Relaxed point defects in Ca2Sn3O8 (C2/m)

Each is one defect in a periodic cell, named by the atoms that it adds and removes. Nearby atoms may have rearranged, and its site needn't be the most stable one. Unless it was free, the lattice is the bulk crystal's, which may come from another functional.

Ca in place of one Sn atom (Ca11O40Sn14, charge -2), loosely relaxed in r2SCAN:
65
Lattice="-7.51 -3.1744 5.0658 2.0225 -3.1744 9.9703 -5.6808 9.5232 0.0538" pbc="T T T"
Sn -5.697 9.491 0.076
O -5.304 3.16 2.111
O -5.263 6.289 2.253
Sn -6.608 4.812 2.548
Sn -6.598 7.832 2.554
O -2.379 3.402 2.783
O -7.943 6.295 2.858
O -2.295 -0.198 2.98
Ca -4.027 3.196 4.235
Ca -9.725 6.384 4.306
O -6.079 -1.784 4.549
O -0.393 -1.479 4.501
O -6.09 1.787 4.52
O -6.084 4.574 4.536
Sn -1.806 -0.022 4.982
Sn -7.515 3.192 5.063
O -3.249 1.397 5.528
O -3.248 4.965 5.533
O -3.25 -1.406 5.565
O -8.951 1.832 5.564
O -8.938 4.617 5.582
Ca -5.298 0.029 5.827
Ca -5.284 6.332 5.83
Ca -10.977 3.186 5.897
O -7.036 -3.383 7.088
O -1.435 -0.014 7.101
O -7.122 3.257 7.12
O -6.959 0.248 7.277
O -7.071 6.369 7.275
Sn -2.729 -1.647 7.531
Sn -2.72 1.658 7.499
Sn -2.73 4.686 7.509
Ca -8.415 -1.458 7.563
Sn -8.433 1.537 7.57
Sn -8.425 4.874 7.574
O -4.073 -3.141 7.843
O -4.07 3.167 7.794
O -4.032 6.317 7.939
O -4.039 0.01 7.962
O -9.737 3.263 8.017
Ca -5.937 -3.184 9.244
Ca -5.886 3.147 9.231
Ca -0.187 -0.021 9.256
O -2.24 -1.396 9.521
O -2.238 1.418 9.496
O -7.919 1.826 9.575
O -7.907 4.61 9.559
O -7.853 -1.86 9.733
Sn -3.659 0.003 10.02
Sn -9.339 3.211 10.075
O 0.545 -1.865 10.302
O -5.077 -1.409 10.535
O -5.092 1.389 10.53
O -5.088 4.861 10.521
O -10.776 4.589 10.618
Ca -1.379 -3.177 10.808
Ca -7.13 -0.021 10.784
O -8.932 3.192 12.138
O -3.251 -3.178 12.225
O -8.903 0.005 12.263
Sn -4.584 -1.666 12.516
Sn -4.583 -4.694 12.551
O -5.916 -3.175 12.846
O -5.897 -0.006 12.961
O -9.722 1.762 14.536

Ca in place of one Sn atom (Ca11O40Sn14, charge -1, atomic moments summing to 0.8 μB), loosely relaxed in r2SCAN:
65
Lattice="-7.51 -3.1744 5.0658 2.0225 -3.1744 9.9703 -5.6808 9.5232 0.0538" pbc="T T T"
Sn -5.671 9.49 0.074
O -5.288 3.165 2.115
O -5.261 6.302 2.252
Sn -6.6 4.818 2.55
Sn -6.594 7.841 2.556
O -2.366 3.39 2.8
O -7.933 6.306 2.857
O -2.297 -0.191 2.98
Ca -4.063 3.195 4.274
Ca -9.718 6.371 4.299
O -6.075 -1.784 4.547
O -0.388 -1.453 4.504
O -6.094 1.784 4.528
O -6.085 4.578 4.54
Sn -1.825 -0.029 4.985
Sn -7.514 3.192 5.06
O -3.255 1.394 5.523
O -3.246 4.963 5.529
O -3.257 -1.413 5.564
O -8.946 1.806 5.575
O -8.939 4.599 5.586
Ca -5.269 0.018 5.791
Ca -5.286 6.341 5.836
Ca -10.984 3.191 5.885
O -7.034 -3.369 7.089
O -1.447 -0.012 7.089
O -7.118 3.241 7.121
O -6.981 0.232 7.259
O -7.077 6.37 7.277
Sn -2.739 -1.648 7.533
Sn -2.733 1.657 7.499
Sn -2.73 4.689 7.505
Ca -8.418 -1.508 7.568
Sn -8.438 1.578 7.569
Sn -8.423 4.872 7.574
O -4.074 -3.15 7.841
O -4.075 3.172 7.788
O -4.032 6.324 7.948
O -4.061 0.011 7.959
O -9.739 3.25 8.017
Ca -5.913 -3.187 9.249
Ca -0.196 -0.01 9.208
Ca -5.873 3.16 9.242
O -2.239 -1.393 9.517
O -2.241 1.417 9.492
O -7.918 1.802 9.559
O -7.905 4.592 9.556
O -7.863 -1.846 9.731
Sn -3.659 0.004 10.019
Sn -9.341 3.207 10.08
O 0.555 -1.848 10.307
O -5.077 -1.403 10.539
O -5.09 1.392 10.536
O -5.087 4.894 10.521
O -10.772 4.587 10.617
Ca -1.405 -3.182 10.804
Ca -7.124 -0.012 10.827
O -8.929 3.187 12.135
O -3.244 -3.178 12.232
O -8.912 0 12.268
Sn -4.579 -4.693 12.547
Sn -4.576 -1.667 12.517
O -5.911 -3.174 12.837
O -5.888 -0.006 12.966
O -9.716 1.76 14.532

Sn in place of one O atom (Ca10O39Sn16, charge +2), loosely relaxed in r2SCAN:
65
Lattice="-7.51 -3.1744 5.0658 2.0225 -3.1744 9.9703 -5.6808 9.5232 0.0538" pbc="T T T"
O -1.415 1.413 0.504
O -5.215 3.203 2.055
O -5.159 6.534 2.27
Sn -6.504 4.846 2.505
Sn -6.757 7.896 2.466
O -2.236 3.197 2.74
O -7.909 6.294 2.779
O -2.289 0.022 2.865
Ca -3.985 3.193 4.219
Ca -9.707 6.32 4.242
O -0.455 -1.41 4.407
O -6.069 -1.769 4.541
O -6.051 1.794 4.538
O -6.009 4.586 4.47
Sn -2.007 0 4.898
Sn -7.472 3.209 5.024
O -3.299 -1.447 5.477
O -3.326 1.402 5.516
O -8.896 1.789 5.532
O -8.907 4.594 5.524
O -3.164 4.944 5.511
Ca -10.88 3.103 5.602
Ca -5.315 0.004 5.841
Ca -5.228 6.239 5.799
O -1.374 -0.043 6.934
O -7.172 -3.182 7.066
O -7.145 3.251 7.095
O -7.071 0.033 7.279
O -6.828 6.409 7.3
Sn -2.694 -1.735 7.464
Sn -8.423 1.54 7.513
Sn -2.714 1.645 7.459
Sn -2.704 4.673 7.495
Sn -8.319 5.002 7.512
Sn -8.394 -1.481 7.551
O -4.041 3.171 7.76
O -4.006 -0.019 7.899
O -3.982 6.361 7.901
O -9.806 3.158 8.02
Sn -11.289 4.933 8.251
Ca -0.183 -0.024 9.22
Ca -5.842 3.183 9.167
O -2.189 1.341 9.415
O -2.232 -1.41 9.458
O -7.852 1.803 9.477
O -7.915 4.595 9.526
O -8.065 -1.726 9.575
Sn -3.661 -0.023 9.954
Sn -3.679 6.365 9.962
Sn -9.24 3.156 10.08
O -4.99 1.46 10.503
O -5.11 4.953 10.457
Ca -6.581 -3.085 10.649
O -5.109 -1.371 10.584
O -10.787 4.568 10.562
Ca -1.447 -3.139 10.7
Ca -7.099 0.133 10.812
O -8.882 3.195 12.116
O -3.207 -3.164 12.2
O -8.86 -0.012 12.306
Sn -4.482 -4.696 12.545
Sn -4.473 -1.609 12.543
O -5.863 -3.165 12.793
O -5.818 0.035 12.934
O -9.731 1.792 14.543

Sn in place of one O atom (Ca10O39Sn16, charge +4), loosely relaxed in r2SCAN:
65
Lattice="-7.51 -3.1744 5.0658 2.0225 -3.1744 9.9703 -5.6808 9.5232 0.0538" pbc="T T T"
O -5.206 3.154 2.101
Sn -0.982 1.572 2.24
O -5.129 6.425 2.393
Sn -6.568 7.839 2.528
Sn -6.325 4.829 2.652
O -2.198 0.013 2.95
O -7.859 6.28 2.956
O -2.122 3.07 3.114
Ca -4.184 3.1 4.269
O -6.129 -1.855 4.511
O -0.363 -1.3 4.459
O -6.095 1.704 4.497
Ca -9.808 6.32 4.485
O -6.023 4.531 4.634
Sn -1.943 -0.219 4.997
Sn -7.495 3.113 5.041
O -2.913 1.541 5.424
O -3.215 4.854 5.451
O -3.407 -1.412 5.583
O -8.935 1.676 5.564
O -8.929 4.49 5.574
Ca -5.416 -0.077 5.801
Ca -5.317 6.374 5.827
Ca -10.954 3.13 5.868
O -1.48 -0.076 7.015
O -7.14 -3.158 7.076
O -7.085 3.078 7.114
O -7.152 -0.105 7.252
O -7.121 6.341 7.253
Sn -2.8 4.666 7.437
Sn -8.399 1.484 7.504
Sn -2.727 1.583 7.524
Sn -8.39 4.776 7.531
Sn -2.814 -1.717 7.578
O -4.043 3.098 7.65
O -4.098 -3.279 7.777
O -4.089 0.027 7.916
O -4.054 6.29 7.884
O -9.695 3.06 7.976
Ca -0.21 -0.035 9.086
Ca -5.76 3.155 9.13
Ca -5.789 -3.193 9.268
O -2.284 -1.389 9.498
O -2.218 1.4 9.458
O -7.882 4.416 9.505
O -7.959 1.542 9.611
Sn -3.683 6.246 9.93
Sn -8.416 -0.519 10.047
Sn -3.711 0.03 10.019
Sn -9.41 3.151 10.009
O 0.507 -1.863 10.327
O -5.059 -1.404 10.495
O -5.085 4.875 10.539
O -10.766 4.533 10.59
Ca -1.538 -3.242 10.688
O -4.976 1.553 10.651
Ca -7.059 1.531 11.761
O -8.854 -0.003 12.053
O -8.882 3.057 12.082
O -3.24 -3.203 12.212
Sn -4.569 -4.697 12.507
Sn -4.616 -1.677 12.459
O -5.923 -3.208 12.758
O -5.804 0.058 12.982
O -9.758 1.669 14.474

Sn in place of one O atom (Ca10O39Sn16, charge +6), loosely relaxed in r2SCAN:
65
Lattice="-7.51 -3.1744 5.0658 2.0225 -3.1744 9.9703 -5.6808 9.5232 0.0538" pbc="T T T"
O -1.489 1.423 0.556
O -5.232 3.167 2.151
O -5.216 6.41 2.477
Sn -6.477 4.815 2.606
Sn -6.655 7.814 2.662
O -2.189 3.19 2.754
O -2.066 0.067 2.94
O -7.909 6.262 2.871
Ca -3.945 3.156 4.193
O -5.937 1.72 4.482
O -0.504 -1.351 4.581
O -6.11 4.569 4.621
O -6.251 -1.804 4.678
Sn -1.715 0.213 4.97
Sn -7.284 3.025 5.087
O -3.287 4.958 5.46
O -3.182 1.402 5.592
O -8.882 1.952 5.639
Ca -5.309 6.362 5.772
Ca -5.232 0.173 5.94
O -9.463 4.951 5.947
Sn -10.819 6.431 5.856
O -3.781 -1.692 6.025
Ca -11.045 3.047 6.065
O -6.799 -3.135 7.041
O -1.327 0.047 7.012
O -7.024 3.231 7.124
O -7.024 0.104 7.276
O -7.202 6.376 7.264
Sn -2.888 4.707 7.416
Sn -8.307 -1.432 7.51
Sn -2.532 -1.477 7.594
Sn -8.407 1.546 7.635
Sn -2.645 1.731 7.6
Sn -8.271 4.741 7.619
O -4.058 3.162 7.876
O -4.147 6.335 7.902
O -3.927 0.087 8.015
O -9.678 3.207 8.039
Ca -0.068 0.115 9.286
Ca -5.832 3.112 9.353
O -7.775 -1.694 9.48
O -2.228 -1.447 9.547
O -2.098 1.383 9.534
Ca -5.979 -3.195 9.602
O -7.867 1.852 9.591
O -8.007 4.703 9.588
Sn -4.007 6.304 9.897
Sn -3.587 0.032 10.062
Sn -9.351 3.192 10.099
O -5.014 -1.388 10.558
O -4.99 1.415 10.609
Ca -7.002 0.024 10.718
O -10.763 4.556 10.661
O -5.162 4.895 10.667
Ca -1.485 -3.154 10.917
O -8.995 3.115 12.189
O -3.181 -3.229 12.348
O -8.865 0.143 12.335
Sn -4.503 -1.702 12.503
Sn -4.52 -4.704 12.568
O -5.868 -3.186 12.815
O -5.881 0.045 13.055
Ca -7.516 1.754 13.417
O -9.8 1.852 14.638

Sn in place of one O atom (Ca10O39Sn16, charge -2), loosely relaxed in r2SCAN:
65
Lattice="-7.51 -3.1744 5.0658 2.0225 -3.1744 9.9703 -5.6808 9.5232 0.0538" pbc="T T T"
O -1.454 1.433 0.408
O -5.28 3.134 2.107
O -5.177 6.137 2.278
Sn -6.61 4.803 2.554
Sn -6.426 7.84 2.553
O -2.207 3.123 2.766
O -2.321 -0.032 2.93
O -7.855 6.362 2.876
Ca -4.014 3.123 4.19
Ca -9.723 6.356 4.253
O -5.996 -1.682 4.354
O -6.137 1.702 4.51
O -6.054 4.485 4.53
O -0.591 -1.489 4.701
Sn -2.012 -0.03 4.934
Sn -7.512 3.157 5.056
O -3.231 4.914 5.437
O -3.407 1.354 5.542
O -3.334 -1.456 5.619
O -8.977 1.812 5.555
O -8.875 4.624 5.594
Ca -5.282 6.244 5.773
Ca -5.332 -0.065 5.857
Ca -10.984 3.235 5.851
O -1.435 0.021 7.044
O -7.088 3.179 7.099
Sn -5.991 -3.188 7.287
O -7.05 0.182 7.275
O -6.953 6.353 7.295
Sn -2.725 4.658 7.41
Sn -2.626 -1.65 7.547
Sn -8.272 -1.528 7.55
Sn -8.471 1.523 7.545
Sn -2.76 1.652 7.483
Sn -8.304 4.843 7.573
O -4.095 3.173 7.734
O -4 6.327 7.89
O -4.024 -0.001 7.968
O -9.701 3.191 7.965
O -3.8 -3.172 8.099
Ca -0.183 0.026 9.194
Ca -5.851 3.146 9.233
O -2.16 -1.321 9.53
O -2.242 1.448 9.474
O -7.92 1.777 9.518
O -7.844 4.521 9.551
O -8.129 -1.719 9.736
Sn -3.646 0.013 10.007
Sn -9.324 3.182 10.012
Ca -6.377 -3.172 10.246
O -5.085 1.399 10.533
O -5.113 4.892 10.456
O -5.124 -1.321 10.562
O -10.796 4.498 10.57
Ca -1.334 -3.178 10.74
Ca -7.143 0.061 10.785
O -3.259 -3.149 12.049
O -8.893 3.153 12.039
O -8.929 -0.052 12.163
Sn -4.515 -4.709 12.442
Sn -4.547 -1.66 12.504
O -5.943 -3.181 12.636
O -5.904 -0.004 12.966
O -9.631 1.698 14.354
Sn -11.146 3.15 15.032

Sn in place of one O atom (Ca10O39Sn16, charge +3, atomic moments summing to 0.7 μB), loosely relaxed in r2SCAN:
65
Lattice="-7.51 -3.1744 5.0658 2.0225 -3.1744 9.9703 -5.6808 9.5232 0.0538" pbc="T T T"
O -1.402 1.404 0.516
O -5.202 3.207 2.055
O -5.127 6.569 2.301
Sn -6.494 4.841 2.518
Sn -6.767 7.891 2.46
O -2.231 3.189 2.734
O -7.899 6.286 2.787
O -2.29 0.013 2.864
Ca -3.979 3.186 4.223
Ca -9.713 6.317 4.239
O -0.413 -1.397 4.392
O -6.065 -1.777 4.536
O -6.042 1.791 4.533
O -6.013 4.586 4.482
Sn -1.995 0.009 4.883
Sn -7.466 3.195 5.018
O -3.268 -1.465 5.504
O -3.319 1.389 5.521
O -8.894 1.797 5.541
O -8.913 4.596 5.55
O -3.188 4.955 5.508
Ca -10.893 3.1 5.597
Ca -5.316 0.003 5.834
Ca -5.26 6.238 5.816
O -1.336 -0.031 6.925
O -7.161 -3.205 7.076
O -7.115 3.219 7.089
O -7.058 0.021 7.285
O -6.979 6.372 7.285
Sn -2.635 -1.634 7.458
Sn -8.411 1.519 7.516
Sn -2.708 1.67 7.457
Sn -2.718 4.678 7.49
Sn -8.334 4.874 7.511
Sn -8.383 -1.487 7.557
O -4.05 3.172 7.756
O -3.99 -0.027 7.892
O -4.011 6.37 7.898
O -9.787 3.184 7.997
Sn -11.322 4.956 8.255
Ca -5.831 3.171 9.177
Ca -0.157 -0.011 9.252
O -2.243 -1.428 9.444
O -2.18 1.329 9.403
O -7.859 1.817 9.478
O -7.957 4.618 9.51
O -8.063 -1.721 9.575
Sn -3.658 -0.015 9.959
Sn -3.674 6.358 9.961
Sn -9.262 3.154 10.075
O -4.97 1.476 10.514
O -10.824 4.565 10.525
O -5.115 4.951 10.454
O -5.101 -1.358 10.586
Ca -6.58 -3.06 10.669
Ca -1.45 -3.142 10.703
Ca -7.095 0.146 10.816
O -8.904 3.205 12.106
O -3.214 -3.173 12.186
O -8.862 0.006 12.298
Sn -4.495 -4.693 12.543
Sn -4.462 -1.609 12.541
O -5.86 -3.16 12.804
O -5.813 0.037 12.939
O -9.737 1.79 14.532

Sn in place of one O atom (Ca10O39Sn16, charge +5, atomic moments summing to 0.7 μB), relaxed in r2SCAN:
65
Lattice="-7.51 -3.1744 5.0658 2.0225 -3.1744 9.9703 -5.6808 9.5232 0.0538" pbc="T T T"
O -5.229 3.132 2.09
Sn -0.976 1.582 2.245
O -5.097 6.452 2.424
Sn -6.559 7.842 2.541
Sn -6.291 4.855 2.648
O -2.192 0.059 2.986
O -7.836 6.284 2.982
O -2.153 3.101 3.054
Ca -4.287 3.007 4.189
O -6.146 -1.864 4.487
O -0.36 -1.254 4.473
O -6.134 1.66 4.476
Ca -9.796 6.324 4.49
O -5.967 4.524 4.633
Sn -1.954 -0.207 5.02
Sn -7.483 3.127 5.025
O -2.917 1.571 5.43
O -2.879 4.552 5.394
O -8.914 1.681 5.542
O -3.427 -1.389 5.582
O -8.909 4.495 5.565
Ca -5.442 -0.105 5.802
Ca -5.39 6.413 5.837
Ca -10.939 3.126 5.888
O -1.497 -0.058 7.021
O -7.142 -3.147 7.098
O -7.049 3.103 7.093
O -7.143 -0.115 7.292
O -7.132 6.372 7.254
Sn -8.341 1.508 7.459
Sn -2.764 4.656 7.508
Sn -8.376 4.793 7.517
Sn -2.846 -1.715 7.576
Sn -2.727 1.564 7.578
O -4.111 -3.29 7.75
O -4.015 3.101 7.654
O -4.108 0.032 7.916
O -4.051 6.237 7.858
O -9.657 3.049 7.978
Ca -0.218 -0.041 9.093
Ca -5.738 3.176 9.134
Ca -5.759 -3.243 9.27
O -2.312 -1.394 9.492
O -2.222 1.382 9.501
O -7.863 4.453 9.492
O -7.854 1.608 9.571
Sn -3.693 6.252 9.941
Sn -3.738 0.014 10.024
Sn -9.345 3.163 9.998
Sn -8.891 -0.148 10.094
O 0.512 -1.854 10.333
O -5.12 -1.4 10.477
O -10.8 4.404 10.58
O -5.087 4.889 10.561
Ca -1.532 -3.22 10.688
O -4.946 1.574 10.656
Ca -6.996 1.5 11.76
O -8.877 3.025 12.07
O -3.283 -3.218 12.16
O -8.799 -0.035 12.166
Sn -4.676 -1.708 12.434
Sn -4.585 -4.72 12.49
O -5.969 -3.258 12.698
O -5.775 0.064 12.98
O -9.747 1.682 14.525

Sn in place of one O atom (Ca10O39Sn16, charge -1, atomic moments summing to 0.7 μB), loosely relaxed in r2SCAN:
65
Lattice="-7.51 -3.1744 5.0658 2.0225 -3.1744 9.9703 -5.6808 9.5232 0.0538" pbc="T T T"
O -1.41 1.428 0.464
O -5.255 3.105 2.062
O -5.184 6.112 2.231
Sn -6.597 4.752 2.509
Sn -6.443 7.763 2.555
O -2.217 3.181 2.758
O -7.868 6.304 2.822
O -2.213 0.007 2.855
Ca -4.013 3.17 4.195
Ca -9.686 6.335 4.25
O -5.988 -1.734 4.451
O -6.091 1.722 4.51
O -6.05 4.49 4.497
O -0.647 -1.508 4.673
Sn -2.036 0.013 4.868
Sn -7.496 3.139 5.028
Sn -13.109 6.31 5.147
O -3.343 -1.394 5.528
O -3.391 1.398 5.535
O -8.868 4.58 5.538
O -3.236 4.945 5.474
O -8.951 1.792 5.561
Ca -10.972 3.171 5.817
Ca -5.284 6.226 5.776
Ca -5.332 -0.019 5.858
O -1.378 0.027 6.984
O -7.079 3.194 7.091
O -7.036 0.22 7.317
O -6.976 6.348 7.281
Sn -2.614 -1.629 7.442
Sn -2.731 1.66 7.477
Sn -2.715 4.676 7.454
Sn -8.326 4.832 7.513
Sn -6.069 -3.205 7.575
O -3.925 -3.154 7.635
Sn -8.284 -1.442 7.553
Sn -8.461 1.571 7.562
O -4.065 3.173 7.775
O -4.001 -0.02 7.914
O -9.725 3.223 7.96
O -3.992 6.321 7.966
Ca -0.188 -0.004 9.24
Ca -5.85 3.164 9.235
O -2.208 -1.415 9.447
O -2.227 1.371 9.457
O -7.933 1.849 9.536
O -7.927 4.617 9.509
O -8.155 -1.677 9.708
Sn -3.668 -0.054 9.962
Sn -9.361 3.237 10.028
Ca -6.561 -3.182 10.52
O -5.082 1.355 10.485
O -5.086 4.89 10.496
O -5.124 -1.403 10.567
O -10.83 4.543 10.643
Ca -1.33 -3.18 10.732
Ca -7.146 0.096 10.768
O -3.211 -3.192 12.138
O -8.894 3.169 12.062
O -8.906 -0.025 12.203
Sn -4.503 -4.728 12.523
Sn -4.503 -1.681 12.509
O -5.903 -3.191 12.763
O -5.878 -0.042 12.937
O -9.616 1.718 14.422

Sn in place of one Ca atom (Ca9O40Sn16, charge +2), loosely relaxed in r2SCAN:
65
Lattice="-7.51 -3.1744 5.0658 2.0225 -3.1744 9.9703 -5.6808 9.5232 0.0538" pbc="T T T"
O -1.385 1.381 0.559
O -5.325 3.118 2.068
O -5.25 6.306 2.228
Sn -6.608 4.816 2.546
Sn -6.538 7.837 2.539
O -2.2 3.13 2.889
O -7.898 6.372 2.883
O -2.123 -0.019 2.99
Ca -4.051 3.184 4.266
Ca -9.729 6.352 4.272
O -6.077 -1.761 4.538
O -0.175 -1.332 4.47
O -6.089 1.787 4.54
O -6.111 4.572 4.526
Sn -1.781 -0.031 5.034
Sn -7.532 3.176 5.068
Sn -13.163 6.358 5.102
O -3.212 -1.436 5.537
O -3.169 1.402 5.498
O -3.307 5.039 5.52
O -8.946 1.764 5.603
O -8.979 4.588 5.604
Ca -5.287 0.022 5.8
Ca -10.982 3.164 5.831
Ca -5.348 6.308 5.855
O -1.422 -0.018 7.076
O -7.144 3.191 7.132
O -6.994 -3.188 7.221
O -7.057 0.006 7.289
O -7.208 6.342 7.269
Sn -2.789 -1.647 7.539
Sn -2.73 1.683 7.496
Sn -2.77 4.707 7.486
Sn -8.367 -1.512 7.576
Sn -8.42 1.506 7.576
Sn -8.489 4.815 7.58
O -4.095 3.179 7.766
O -4.061 0.003 7.935
O -4.074 6.393 7.938
O -4.247 -3.165 7.998
O -9.772 3.173 8.008
Ca -0.194 -0.01 9.225
Sn -5.891 -3.177 9.297
Ca -5.873 3.176 9.25
O -7.663 -1.899 9.548
O -2.252 -1.413 9.498
O -2.244 1.391 9.469
O -7.945 4.604 9.546
O -7.927 1.798 9.554
Sn -3.668 -0.007 9.993
Sn -9.356 3.2 10.047
O -5.12 -1.564 10.438
O -5.116 1.34 10.536
O -10.819 4.754 10.497
O -5.037 4.965 10.557
Ca -1.438 -3.176 10.798
Ca -7.137 0.03 10.829
O -8.999 3.248 12.09
O -3.244 -3.166 12.232
O -8.928 0.039 12.244
Sn -4.591 -4.659 12.531
Sn -4.586 -1.668 12.539
O -5.932 -3.164 12.814
O -5.897 -0.021 12.949
O -9.745 1.789 14.523

Sn in place of one Ca atom (Ca9O40Sn16, charge +1, atomic moments summing to 0.9 μB), loosely relaxed in r2SCAN:
65
Lattice="-7.51 -3.1744 5.0658 2.0225 -3.1744 9.9703 -5.6808 9.5232 0.0538" pbc="T T T"
O -1.416 1.396 0.532
O -5.304 3.149 2.092
O -5.259 6.326 2.233
Sn -6.571 7.85 2.541
Sn -6.604 4.827 2.553
O -2.226 3.151 2.849
O -7.919 6.358 2.87
O -2.181 -0.011 2.962
Ca -4.047 3.18 4.262
Ca -9.729 6.349 4.29
O -6.081 -1.77 4.538
O -0.303 -1.371 4.476
O -6.083 1.782 4.546
O -6.096 4.573 4.531
Sn -1.811 -0.015 5.015
Sn -7.52 3.177 5.066
O -3.235 -1.421 5.538
O -3.217 1.4 5.515
O -3.283 4.999 5.525
O -8.943 1.773 5.594
O -8.957 4.584 5.596
Ca -5.292 0.008 5.813
Ca -5.319 6.325 5.834
Ca -10.978 3.175 5.853
O -7.072 -3.184 7.14
O -1.427 -0.006 7.071
O -7.126 3.183 7.129
O -7.077 0.003 7.271
O -7.139 6.346 7.267
Sn -2.755 -1.651 7.526
Sn -2.737 1.674 7.503
Sn -2.756 4.699 7.497
Sn -8.398 -1.517 7.566
Sn -8.424 1.508 7.57
Sn -8.448 4.826 7.572
O -4.089 3.179 7.785
O -4.15 -3.168 7.906
O -4.054 0.003 7.948
O -4.064 6.375 7.941
O -9.749 3.174 8.011
Ca -0.194 0.002 9.216
Sn -5.845 -3.173 9.304
Ca -5.873 3.17 9.255
O -7.798 -1.835 9.549
O -2.241 -1.403 9.497
O -2.237 1.403 9.481
O -7.917 1.784 9.55
O -7.931 4.589 9.546
Sn -3.656 0.002 10.007
Sn -9.342 3.184 10.063
O -5.096 -1.485 10.5
O -5.105 1.362 10.542
O -5.073 4.95 10.542
O -10.788 4.669 10.554
Ca -1.438 -3.175 10.783
Ca -7.132 0.018 10.831
O -8.968 3.212 12.113
O -3.235 -3.168 12.229
O -8.924 0.022 12.255
Sn -4.574 -4.671 12.535
Sn -4.571 -1.665 12.543
O -5.913 -3.168 12.83
O -5.888 -0.014 12.959
O -9.746 1.781 14.536
Sn -11.165 3.176 15.073
